Relaxed structures: P63/mmc TiSe(10-10) on Cmcm Hf3AlN(021)

3 cells of TiSe(10-10) on 2 of Hf3AlN(021), with [1-210] along [100]; the film is strained by +3.6% and −3.5% in the plane and −0.1% along its normal. The learned potential PET-MAD placed the film on the substrate, for up to three pairs of terminations. DFT then relaxed up to 6 Å on each side of the interface, with the rest of the substrate held and the rest of the film rigid, and the same atoms of each slab alone.

The interface (12 Al, 36 Hf, 12 N, 24 Se and 24 Ti atoms), relaxed in r2SCAN+rVV10:
108
Lattice="3.2948 0 0 0 20.9863 0 0 0 40.32" pbc="T T F"
N 1.649 7.806 7.451
N 0.001 18.299 7.451
Hf 1.648 5.856 7.96
Hf 0 16.349 7.96
Al 1.65 0.954 8.239
Al 0.003 11.447 8.239
Hf 0.002 8.505 8.409
Hf 1.649 18.998 8.409
Hf 0 3.26 8.595
Hf 1.648 13.753 8.595
N 1.646 4.33 9.638
N 3.294 14.824 9.638
Hf 3.294 0.204 10.506
Hf 1.647 10.697 10.506
Hf 3.293 5.473 10.599
Hf 1.646 15.967 10.599
Al 1.649 7.794 10.762
Al 0.001 18.287 10.762
Hf 1.649 2.769 11.201
Hf 0.002 13.262 11.201
N 1.647 0.643 11.939
N 0 11.136 11.939
Hf 0 9.031 12.727
Hf 1.647 19.524 12.727
Al 0 4.031 13.112
Al 1.647 14.524 13.112
Hf 1.647 6.339 13.309
Hf 0 16.832 13.309
Hf 0 1.135 13.376
Hf 1.647 11.628 13.376
N 0 7.437 14.334
N 1.647 17.93 14.334
Hf 1.647 3.246 15.291
Hf 0 13.739 15.291
Hf 1.647 8.536 15.359
Hf 0 19.029 15.359
Al 0 10.863 15.534
Al 1.647 0.351 15.575
Hf 1.647 16.354 15.942
Hf 0 5.862 15.957
N 0 3.711 16.699
N 1.647 14.224 16.686
Hf 0 1.561 17.546
Hf 1.647 12.095 17.51
Hf 0 9.441 17.964
Al 0 17.527 17.954
Hf 1.648 4.184 18.15
Al 1.648 7.043 18.069
Hf 0 14.67 18.101
Hf 1.648 19.828 18.085
N 1.648 10.558 19.045
N 0 20.809 19.182
Hf 1.648 0.976 20.123
Al 0 3.33 20.14
Hf 1.648 16.68 20.103
Al 1.647 13.784 20.214
Hf 0 11.495 20.277
Hf 0 6.091 20.394
Hf 1.648 8.851 20.374
Hf 0.001 19.246 20.874
Se 0.001 15.704 22.037
Se 0.001 1.704 22.171
Ti 1.648 3.921 22.2
Se 0 8.216 22.275
Ti 1.648 13.754 22.922
Ti 1.648 10.091 23.066
Ti 1.648 20.869 23.073
Ti 1.648 17.299 23.189
Ti 1.648 6.585 23.262
Se 0.001 11.946 23.805
Se 0.001 19.082 23.897
Se 0.001 4.747 24.04
Se 1.648 15.433 24.948
Se 1.648 1.492 25.055
Se 1.648 8.437 25.058
Ti 0.001 13.667 25.835
Ti 0.001 6.63 25.897
Ti 0.001 10.21 25.934
Ti 0.001 17.217 25.896
Ti 0.001 20.717 25.967
Ti 0.001 3.175 26.186
Se 1.648 11.963 26.91
Se 1.648 18.932 26.935
Se 1.648 4.955 26.997
Se 0.001 1.424 27.96
Se 0.001 8.419 27.96
Se 0.001 15.415 27.96
Ti 1.647 3.125 28.987
Ti 1.647 6.715 28.986
Ti 1.647 10.121 28.987
Ti 1.647 13.711 28.986
Ti 1.647 17.116 28.987
Ti 1.647 20.706 28.986
Se 0 4.92 29.78
Se 0 11.916 29.78
Se 0 18.911 29.78
Se 1.647 1.424 31.094
Se 1.647 8.42 31.094
Se 1.647 15.415 31.094
Ti 3.293 3.366 31.637
Ti 3.294 6.474 31.636
Ti 3.293 10.361 31.637
Ti 3.294 13.469 31.636
Ti 3.293 17.357 31.637
Ti 3.294 20.465 31.636
Se 1.647 4.922 32.932
Se 1.647 11.917 32.932
Se 1.647 18.913 32.932

The strained slab of P63/mmc TiSe(10-10) alone (24 Se and 24 Ti atoms), relaxed in r2SCAN+rVV10:
48
Lattice="3.2948 0 0 0 20.9863 0 0 0 24" pbc="T T F"
Se 0.001 1.389 6.502
Se 0.001 8.384 6.502
Se 0.001 15.38 6.502
Ti 1.648 2.957 7.763
Ti 1.648 6.816 7.763
Ti 1.648 9.953 7.763
Ti 1.648 13.812 7.763
Ti 1.648 16.948 7.763
Ti 1.648 20.807 7.763
Se 0.002 4.887 8.298
Se 0.002 11.882 8.298
Se 0.002 18.878 8.298
Se 1.651 1.389 9.637
Se 1.651 8.384 9.637
Se 1.651 15.38 9.637
Ti 0.004 3.189 10.38
Ti 0.004 6.584 10.381
Ti 0.004 10.184 10.38
Ti 0.004 13.58 10.381
Ti 0.004 17.18 10.38
Ti 0.004 20.575 10.381
Se 1.651 4.887 11.448
Se 1.651 11.882 11.448
Se 1.651 18.878 11.448
Se 0.004 1.39 12.486
Se 0.004 8.385 12.486
Se 0.004 15.381 12.486
Ti 1.65 3.091 13.513
Ti 1.65 6.681 13.512
Ti 1.65 10.087 13.513
Ti 1.65 13.676 13.512
Ti 1.65 17.082 13.513
Ti 1.65 20.672 13.512
Se 0.002 4.886 14.305
Se 0.002 11.882 14.305
Se 0.002 18.877 14.305
Se 1.65 1.39 15.619
Se 1.65 8.386 15.619
Se 1.65 15.381 15.619
Ti 0.001 3.332 16.163
Ti 0.002 6.44 16.162
Ti 0.001 10.327 16.163
Ti 0.002 13.435 16.162
Ti 0.001 17.323 16.163
Ti 0.002 20.431 16.162
Se 1.65 4.888 17.458
Se 1.65 11.883 17.458
Se 1.65 18.878 17.458

The interface (12 Al, 36 Hf, 12 N, 24 Se and 24 Ti atoms), relaxed in r2SCAN+rVV10:
108
Lattice="3.2948 0 0 0 20.9863 0 0 0 38.4" pbc="T T F"
Hf 3.291 7.714 6.74
Hf 1.644 18.207 6.74
Hf 1.646 2.42 6.841
Hf 3.293 12.913 6.841
Al 0.003 4.808 6.851
Al 1.651 15.301 6.851
Hf 1.645 10.24 7.4
Hf 3.293 20.734 7.4
N 1.645 8.093 8.159
N 3.292 18.586 8.159
Hf 1.648 6.003 8.944
Hf 0.001 16.496 8.944
Al 1.651 1.015 9.351
Hf 0 3.307 9.422
Al 0.004 11.508 9.351
Hf 1.647 13.8 9.422
Hf 3.292 8.596 9.567
Hf 1.644 19.089 9.567
N 1.647 4.386 10.517
N 0 14.879 10.517
Hf 0 0.178 11.477
Hf 0 5.48 11.535
Hf 1.647 10.671 11.477
Hf 1.647 15.973 11.535
Al 1.647 7.788 11.731
Al 0 18.281 11.731
Hf 1.647 2.788 12.116
Hf 0 13.281 12.116
N 1.647 0.663 12.893
N 0 11.156 12.893
Hf 0 9.031 13.671
Hf 1.647 19.524 13.671
Al 0 4.031 14.056
Al 1.647 14.524 14.056
Hf 0 1.135 14.32
Hf 1.647 6.339 14.252
Hf 1.647 11.628 14.32
Hf 0 16.832 14.252
N 0 7.435 15.286
N 1.647 17.947 15.271
Hf 0 13.778 16.164
Hf 1.647 3.22 16.29
Hf 1.647 8.554 16.298
Hf 0 19.015 16.311
Al 0 10.814 16.434
Al 1.647 0.334 16.56
Hf 1.648 16.34 16.827
Hf 0 5.814 16.874
N 1.648 14.266 17.607
N 0 3.683 17.761
Hf 1.647 12.129 18.201
Hf 0 1.533 18.526
Al 1.648 7.084 18.715
Al 0 17.46 18.847
Hf 0 9.502 19.133
Hf 0 14.57 19.082
Hf 1.648 4.32 19.153
Hf 1.648 19.756 19.159
N 1.648 10.909 19.904
N 0 20.796 19.865
Ti 0 11.852 20.718
Se 1.648 2.2 20.767
Ti 0 6.268 20.817
Se 1.648 8.269 20.914
Se 1.648 15.711 20.924
Ti 0.001 0.343 21.716
Ti 0.001 17.632 21.704
Ti 0 3.737 22.05
Ti 0 14.271 22.247
Se 1.648 19.494 22.615
Se 1.648 5.601 22.766
Se 1.648 12.36 22.777
Se 0.001 1.95 23.795
Se 0.001 9.032 23.813
Se 0.001 16.14 23.845
Ti 1.648 3.79 24.601
Ti 1.648 0.25 24.747
Ti 1.648 14.249 24.701
Ti 1.648 17.826 24.754
Ti 1.648 7.331 24.922
Ti 1.648 10.706 24.926
Se 0.001 5.497 25.754
Se 0.001 12.517 25.776
Se 0.001 19.534 25.752
Se 1.649 2.03 26.769
Se 1.649 9.025 26.769
Se 1.649 16.021 26.769
Ti 0 0.326 27.796
Ti 0 3.732 27.796
Ti 0 7.321 27.796
Ti 0 10.727 27.796
Ti 0 14.317 27.796
Ti 0 17.722 27.796
Se 1.647 5.527 28.589
Se 1.647 12.522 28.589
Se 1.647 19.517 28.589
Se 0 2.03 29.903
Se 0 9.026 29.903
Se 0 16.021 29.903
Ti 1.647 0.084 30.445
Ti 1.645 3.972 30.446
Ti 1.647 7.08 30.445
Ti 1.645 10.967 30.446
Ti 1.647 14.075 30.445
Ti 1.645 17.963 30.446
Se 3.294 5.528 31.741
Se 3.294 12.523 31.741
Se 3.294 19.519 31.741

The interface (12 Al, 36 Hf, 12 N, 24 Se and 24 Ti atoms), relaxed in r2SCAN+rVV10:
108
Lattice="3.2948 0 0 0 20.9863 0 0 0 38.4" pbc="T T F"
Hf 3.293 2.961 6.747
Hf 1.646 13.454 6.747
Al 1.648 8.483 6.914
Al 0 18.976 6.914
Hf 1.645 0.334 7.215
Hf 3.293 10.828 7.215
Hf 1.647 5.51 7.296
Hf 0 16.003 7.296
N 3.293 1.378 8.31
N 1.645 11.871 8.31
Hf 0.001 7.625 9.163
Hf 1.648 18.118 9.163
Hf 1.645 2.42 9.35
Hf 3.292 12.913 9.35
Al 0.002 4.727 9.444
Al 1.65 15.22 9.444
Hf 1.649 10.222 9.829
Hf 0.001 20.715 9.829
N 1.648 8.099 10.61
N 0.001 18.592 10.61
Hf 1.649 5.971 11.388
Hf 0.002 16.464 11.388
Al 1.647 0.975 11.789
Al 0 11.468 11.789
Hf 0 3.283 11.986
Hf 1.647 13.776 11.986
Hf 0 8.572 12.053
Hf 1.647 19.066 12.053
N 1.647 4.381 13.011
N 0 14.875 13.011
Hf 0 0.19 13.968
Hf 0 5.48 14.036
Hf 1.647 10.683 13.968
Hf 1.647 15.973 14.036
Al 1.647 7.788 14.232
Al 0 18.281 14.232
Hf 1.647 2.788 14.617
Hf 0 13.281 14.617
N 0 11.156 15.358
N 1.647 0.703 15.463
Hf 0 9.048 16.129
Hf 1.647 19.533 16.157
Al 1.647 14.489 16.5
Hf 0 16.748 16.583
Al 0 4.029 16.652
Hf 1.648 11.642 16.791
Hf 1.647 6.4 16.918
Hf 0 1.094 16.981
N 1.647 17.833 17.585
N 0 7.593 17.871
Hf 1.647 8.824 18.738
Hf 0 13.771 18.672
Hf 0 18.725 18.718
Al 0 11.147 18.89
Hf 1.647 3.666 19.125
Hf 1.647 16.213 19.113
Al 1.647 20.874 19.206
Hf 0 6.359 19.729
Se 0 1.636 19.918
N 1.648 14.247 20.038
N 0 4.383 20.492
Se 3.294 9.751 20.821
Ti 1.648 12.43 20.768
Se 0 17.07 20.989
Ti 1.647 19.078 21.284
Ti 1.647 4.715 21.733
Ti 1.647 1.111 21.849
Ti 1.647 8.029 21.785
Ti 1.648 15.163 21.97
Se 0 13.205 22.667
Se 0 20.348 22.746
Se 0 6.401 22.817
Se 1.647 2.946 23.59
Se 1.647 9.844 23.726
Se 1.647 16.982 23.792
Ti 0 15.127 24.54
Ti 0 1.181 24.567
Ti 0 4.632 24.725
Ti 0 8.117 24.732
Ti 0 11.577 24.84
Ti 0 18.654 24.903
Se 1.647 6.361 25.727
Se 1.647 13.395 25.675
Se 1.647 20.467 25.701
Se 0.001 2.861 26.701
Se 0.001 9.856 26.701
Se 0.001 16.852 26.701
Ti 1.646 1.157 27.728
Ti 1.646 4.562 27.729
Ti 1.646 8.152 27.728
Ti 1.646 11.558 27.729
Ti 1.646 15.148 27.728
Ti 1.646 18.553 27.729
Se 3.294 6.358 28.521
Se 3.294 13.353 28.521
Se 3.294 20.348 28.521
Se 1.647 2.861 29.835
Se 1.647 9.857 29.835
Se 1.647 16.852 29.835
Ti 3.293 0.915 30.378
Ti 3.292 4.803 30.378
Ti 3.293 7.911 30.378
Ti 3.292 11.798 30.378
Ti 3.293 14.906 30.378
Ti 3.292 18.794 30.378
Se 1.646 6.359 31.674
Se 1.646 13.354 31.674
Se 1.646 20.35 31.674
